Relaxed structures: P31c Si3N4(10-10) on F-43m AlP(110)

1 cell of Si3N4(10-10) on 2 of AlP(110), with [0001] along [001]; the film is strained by −0.2% and −2.7% in the plane and +0.9% along its normal. The learned potential PET-MAD placed the film on the substrate, for up to three pairs of terminations. DFT then relaxed up to 6 Å on each side of the interface, with the rest of the substrate held and the rest of the film rigid, and the same atoms of each slab alone.

The interface (20 Al, 48 N, 20 P and 36 Si atoms), relaxed in r2SCAN+rVV10:
124
Lattice="0 5.4636 0 -7.7267 0 0 0 0 53.76" pbc="T T F"
P -3.868 1.223 7.3
P -0.005 1.223 7.3
Al -5.799 2.326 7.907
Al -1.936 2.326 7.907
Al -3.864 0.003 9.322
Al -0.001 0.003 9.322
P -5.797 4.099 9.417
P -1.934 4.099 9.417
P -3.863 1.342 11.315
P 0 1.342 11.315
Al -5.794 2.717 11.354
Al -1.93 2.717 11.354
Al -3.863 0 13.262
Al 0 0 13.262
P -5.795 4.098 13.262
P -1.932 4.098 13.262
P -3.863 1.366 15.193
P 0 1.366 15.193
Al -5.795 2.732 15.193
Al -1.932 2.732 15.193
Al -3.863 0 17.125
Al 0 0 17.125
P -5.795 4.098 17.125
P -1.932 4.098 17.125
P -3.863 1.366 19.057
P 0 1.366 19.057
Al -5.795 2.732 19.057
Al -1.932 2.732 19.057
Al -3.88 0.018 20.985
P -5.783 4.076 21.032
P -1.949 4.116 20.953
Al -7.716 5.446 20.993
P -0.025 1.379 22.903
Al -1.935 2.754 22.862
P -3.865 1.306 22.96
Al -5.82 2.708 22.989
P -1.759 4.181 24.777
Al -3.886 5.314 24.908
Al -7.528 0.259 24.954
P -5.989 3.986 25.014
N -1.413 2.877 25.915
N -3.948 1.186 26.134
N -6.88 1.263 26.392
Si -7.508 2.834 26.586
Si -2.804 2.247 26.786
Si -5.325 1.197 27.168
Si -4.078 3.926 27.828
N -5.155 2.61 28.195
N -7.689 3.374 28.225
N -5.109 5.317 28.197
N -2.179 1.665 28.341
N -2.69 4.32 28.814
Si -1.492 3.12 29
Si -6.387 2.984 29.324
Si -2.536 0.409 29.51
Si -5.423 0.241 29.867
N -6.598 1.478 30.147
N -3.894 0.677 30.546
N -6.044 4.214 30.488
N -1.277 0.136 30.687
N -1.13 2.861 30.654
Si -0.287 1.437 31.112
Si -1.323 4.199 31.69
Si -3.657 0.335 32.237
Si -6.116 4.162 32.211
N -2.844 4.293 32.499
N -5.28 0.09 32.779
N -0.01 1.432 32.811
N -5.28 2.822 32.844
N -0.008 4.164 32.813
N -2.843 1.56 33.124
Si -6.118 1.429 33.411
Si -3.656 3.066 33.385
Si -1.325 1.434 33.933
Si -0.301 4.169 34.519
N -1.245 2.818 34.949
N -1.218 0.087 34.974
N -6.037 1.553 35.136
N -3.86 3.394 35.069
N -6.577 4.29 35.448
Si -5.418 3.057 35.731
Si -2.517 3.057 36.099
Si -6.379 0.326 36.291
Si -1.555 0.325 36.661
N -2.716 1.556 36.942
N -7.722 0.664 37.32
N -2.172 4.282 37.254
N -5.109 0.087 37.444
N -5.081 2.822 37.417
Si -4.166 1.439 37.873
Si -5.189 4.167 38.46
Si -7.521 0.335 39.005
Si -2.253 4.162 38.979
N -6.707 4.293 39.268
N -1.417 0.09 39.548
N -3.873 1.432 39.58
N -1.417 2.822 39.613
N -3.871 4.164 39.581
N -6.706 1.56 39.892
Si -2.254 1.429 40.18
Si -7.52 3.066 40.153
Si -5.189 1.434 40.702
Si -4.144 4.22 41.294
N -5.095 2.849 41.673
N -5.076 0.123 41.77
N -0.025 3.386 41.818
N -2.218 1.538 41.917
N -2.695 4.375 42.209
Si -1.62 3.074 42.431
Si -6.377 3.059 42.785
Si -2.444 0.354 43.205
Si -5.416 0.332 43.457
N -6.554 1.604 43.705
N -6.046 4.261 43.937
N -1.477 2.83 44.08
N -3.867 0.497 44.249
N -1.084 0.153 44.396
Si -0.298 1.714 44.633
Si -1.332 4.057 45.304
Si -6.29 3.978 45.603
Si -3.872 5.136 45.806
N -7.645 3.033 45.91
N -2.595 4.296 46.328
N -5.384 4.976 46.492

The strained slab of P31c Si3N4(10-10) alone (48 N and 36 Si atoms), relaxed in r2SCAN+rVV10:
84
Lattice="0 5.4636 0 -7.7267 0 0 0 0 33.6" pbc="T T F"
N -1.515 2.228 6.497
N -6.453 1.573 6.649
N -3.794 0.305 7.09
Si -0.011 2.387 7.189
Si -2.435 1.245 7.386
Si -5.205 1.324 7.691
Si -4.17 4.449 8.35
N -4.96 2.89 8.589
N -0.012 3.224 8.734
N -5.36 0.092 8.91
N -2.198 1.54 9.052
N -2.693 4.341 9.272
Si -1.559 3.069 9.538
Si -6.318 3.089 9.786
Si -2.527 0.332 10.203
Si -5.497 0.341 10.561
N -6.57 1.644 10.78
N -6.096 4.267 11.075
N -3.901 0.64 11.173
N -1.216 2.871 11.224
N -1.243 0.127 11.317
Si -0.293 1.499 11.7
Si -1.327 4.184 12.301
Si -3.667 0.322 12.841
Si -6.126 4.149 12.815
N -2.854 4.28 13.103
N -5.29 0.077 13.383
N -0.02 1.419 13.415
N -5.29 2.809 13.448
N -0.018 4.151 13.417
N -2.853 1.547 13.728
Si -6.128 1.417 14.015
Si -3.666 3.053 13.989
Si -1.335 1.421 14.537
Si -0.311 4.156 15.123
N -1.228 0.074 15.579
N -1.255 2.805 15.553
N -6.047 1.54 15.74
N -3.869 3.382 15.673
N -6.587 4.277 16.052
Si -5.427 3.044 16.335
Si -2.527 3.044 16.703
Si -6.389 0.314 16.895
Si -1.565 0.312 17.265
N -2.726 1.543 17.546
N -0.005 0.651 17.924
N -2.182 4.269 17.858
N -5.119 0.075 18.048
N -5.091 2.809 18.021
Si -4.176 1.426 18.477
Si -5.198 4.154 19.064
Si -7.531 0.322 19.609
Si -2.263 4.149 19.583
N -6.717 4.28 19.872
N -1.427 0.077 20.152
N -3.883 1.419 20.183
N -1.427 2.809 20.217
N -3.881 4.151 20.186
N -6.716 1.547 20.496
Si -2.264 1.417 20.784
Si -7.53 3.053 20.757
Si -5.199 1.421 21.306
Si -4.154 4.207 21.899
N -5.105 2.837 22.277
N -5.086 0.11 22.374
N -0.035 3.373 22.422
N -2.228 1.525 22.521
N -2.705 4.362 22.813
Si -1.63 3.061 23.035
Si -6.387 3.046 23.388
Si -2.454 0.341 23.809
Si -5.426 0.32 24.061
N -6.564 1.591 24.309
N -6.056 4.248 24.541
N -1.487 2.817 24.684
N -3.877 0.484 24.853
N -1.094 0.141 25
Si -0.308 1.701 25.237
Si -1.342 4.044 25.908
Si -6.3 3.966 26.207
Si -3.882 5.123 26.41
N -7.655 3.02 26.514
N -2.605 4.283 26.932
N -5.394 4.963 27.096

The interface (20 Al, 48 N, 20 P and 36 Si atoms), relaxed in r2SCAN+rVV10:
124
Lattice="0 5.4636 0 -7.7267 0 0 0 0 51.84" pbc="T T F"
P -3.868 1.223 6.724
P -0.005 1.223 6.724
Al -5.799 2.326 7.332
Al -1.936 2.326 7.332
Al -3.864 0.003 8.747
Al -0.001 0.003 8.747
P -5.797 4.099 8.841
P -1.934 4.099 8.841
P -3.863 1.342 10.74
P 0 1.342 10.74
Al -5.794 2.717 10.779
Al -1.93 2.717 10.779
Al -3.863 0 12.686
Al 0 0 12.686
P -5.795 4.098 12.686
P -1.932 4.098 12.686
P -3.863 1.366 14.618
P 0 1.366 14.618
Al -5.795 2.732 14.618
Al -1.932 2.732 14.618
Al -3.863 0 16.55
Al 0 0 16.55
P -5.795 4.098 16.55
P -1.932 4.098 16.55
P -3.863 1.366 18.481
P 0 1.366 18.481
Al -5.795 2.732 18.481
Al -1.932 2.732 18.481
P -5.837 4.084 20.398
P -1.92 4.11 20.395
Al -3.875 5.442 20.361
Al -0.023 0.043 20.526
P -3.807 1.468 22.216
Al -5.893 2.612 22.282
Al -1.806 2.791 22.354
P -0.064 1.256 22.654
Al -3.736 5.03 23.484
P -5.891 4.318 23.844
P -2.002 3.898 24.407
Al -0.747 0.294 25.102
Si -5.334 3.384 25.684
N -4.862 1.751 26.143
N -2.059 0.89 26.368
Si -3.698 0.618 26.514
N -6.863 3.096 26.586
N -4.401 4.514 26.595
N -7.312 0.298 26.686
Si -6.322 1.579 27.1
Si -7.23 4.349 27.641
Si -1.649 0.549 28.006
Si -4.351 4.354 28.281
N -1.033 4.45 28.448
N -3.459 0.407 28.486
N -5.924 1.587 28.817
N -3.472 3.059 28.894
N -5.954 4.358 28.866
N -1 1.751 29.066
Si -4.303 1.644 29.385
Si -1.824 3.25 29.373
Si -7.234 1.599 29.932
Si -6.243 4.335 30.542
N -7.156 0.254 30.983
N -7.161 2.969 30.966
N -4.197 1.686 31.113
N -2.046 3.55 31.066
N -4.769 4.445 31.449
Si -3.609 3.212 31.731
Si -0.709 3.212 32.1
Si -4.571 0.482 32.292
Si -7.473 0.48 32.661
N -0.908 1.711 32.943
N -5.914 0.819 33.321
N -0.364 4.437 33.255
N -3.301 0.243 33.445
N -3.273 2.977 33.418
Si -2.357 1.594 33.873
Si -3.38 4.322 34.461
Si -5.712 0.49 35.006
Si -0.445 4.317 34.98
N -4.899 4.448 35.269
N -7.335 0.245 35.549
N -2.065 1.587 35.58
N -7.336 2.978 35.613
N -2.063 4.319 35.582
N -4.898 1.715 35.893
Si -0.446 1.585 36.18
Si -5.711 3.221 36.154
Si -3.38 1.589 36.702
Si -2.356 4.324 37.288
N -3.273 0.243 37.744
N -3.3 2.973 37.718
N -5.915 3.55 37.838
N -0.366 1.708 37.905
N -0.906 4.445 38.218
Si -7.473 3.212 38.5
Si -4.572 3.212 38.869
Si -0.708 0.482 39.06
Si -3.61 0.48 39.43
N -4.771 1.711 39.712
N -4.227 4.437 40.023
N -2.05 0.819 40.089
N -7.155 0.24 40.163
N -7.165 2.987 40.179
Si -6.248 1.602 40.6
Si -7.256 4.35 41.208
Si -4.314 4.365 41.741
Si -1.835 0.527 41.818
N -0.963 4.512 42.141
N -3.494 0.314 42.261
N -5.97 1.59 42.279
N -5.936 4.376 42.294
N -3.606 3.122 42.64
Si -4.355 1.637 42.805
N -1.08 1.725 42.77
Si -7.251 1.592 43.449
Si -1.218 3.383 43.489
Si -6.34 4.295 43.972
N -7.368 3.068 44.247
Si -3.579 3.396 44.454
N -6.805 0.401 44.601
N -4.281 1.77 44.611
N -2.097 3.882 44.796
N -4.888 4.371 44.965
Si -5.208 0.537 45.137

The strained slab of P31c Si3N4(10-10) alone (48 N and 36 Si atoms), relaxed in r2SCAN+rVV10:
84
Lattice="0 5.4636 0 -7.7267 0 0 0 0 33.6" pbc="T T F"
Si -5.208 3.261 7.243
N -4.887 1.639 7.402
N -2.1 1.131 7.55
N -4.282 4.496 7.745
N -6.806 3.125 7.777
Si -3.586 0.65 7.908
N -7.377 0.328 8.116
Si -6.345 1.554 8.396
Si -1.231 0.644 8.871
Si -7.261 4.318 8.921
Si -4.371 4.357 9.556
N -1.093 4.456 9.593
N -3.617 0.387 9.716
N -5.947 1.642 10.078
N -3.506 3.041 10.105
N -5.983 4.32 10.096
N -0.967 1.783 10.207
Si -1.847 3.252 10.54
Si -4.323 1.629 10.628
Si -7.27 1.617 11.162
Si -6.267 4.334 11.778
N -7.181 0.257 12.2
N -7.171 2.969 12.214
N -4.218 1.69 12.349
N -2.061 3.526 12.261
N -4.789 4.45 12.669
Si -3.629 3.216 12.951
Si -0.729 3.216 13.32
Si -4.591 0.486 13.512
Si -7.493 0.484 13.881
N -0.927 1.716 14.163
N -5.933 0.823 14.54
N -0.384 4.442 14.474
N -3.293 2.981 14.638
N -3.32 0.247 14.665
Si -2.377 1.599 15.093
Si -3.4 4.327 15.681
Si -5.732 0.495 16.226
Si -0.465 4.322 16.2
N -4.919 4.453 16.488
N -7.355 0.25 16.769
N -2.084 1.591 16.8
N -7.355 2.982 16.833
N -2.083 4.324 16.802
N -4.918 1.72 17.113
Si -0.466 1.589 17.4
Si -5.731 3.225 17.374
Si -3.4 1.593 17.922
Si -2.376 4.329 18.508
N -3.32 2.977 18.938
N -3.293 0.247 18.964
N -0.385 1.713 19.125
N -5.934 3.554 19.058
N -0.925 4.45 19.438
Si -7.492 3.216 19.72
Si -4.592 3.216 20.089
Si -0.728 0.486 20.28
Si -3.63 0.484 20.65
N -4.791 1.716 20.932
N -4.247 4.442 21.243
N -2.07 0.823 21.309
N -7.175 0.245 21.383
N -7.185 2.991 21.399
Si -6.267 1.607 21.82
Si -7.276 4.354 22.428
Si -1.854 0.532 23.038
Si -4.334 4.37 22.961
N -0.983 4.517 23.361
N -3.513 0.318 23.48
N -5.99 1.594 23.499
N -5.956 4.38 23.514
N -3.626 3.126 23.86
Si -4.375 1.641 24.025
N -1.1 1.73 23.99
Si -7.271 1.596 24.669
Si -1.238 3.387 24.708
Si -6.359 4.299 25.192
N -7.388 3.072 25.466
Si -3.598 3.4 25.674
N -6.825 0.405 25.821
N -4.301 1.775 25.83
N -2.117 3.887 26.016
N -4.907 4.376 26.185
Si -5.228 0.542 26.357
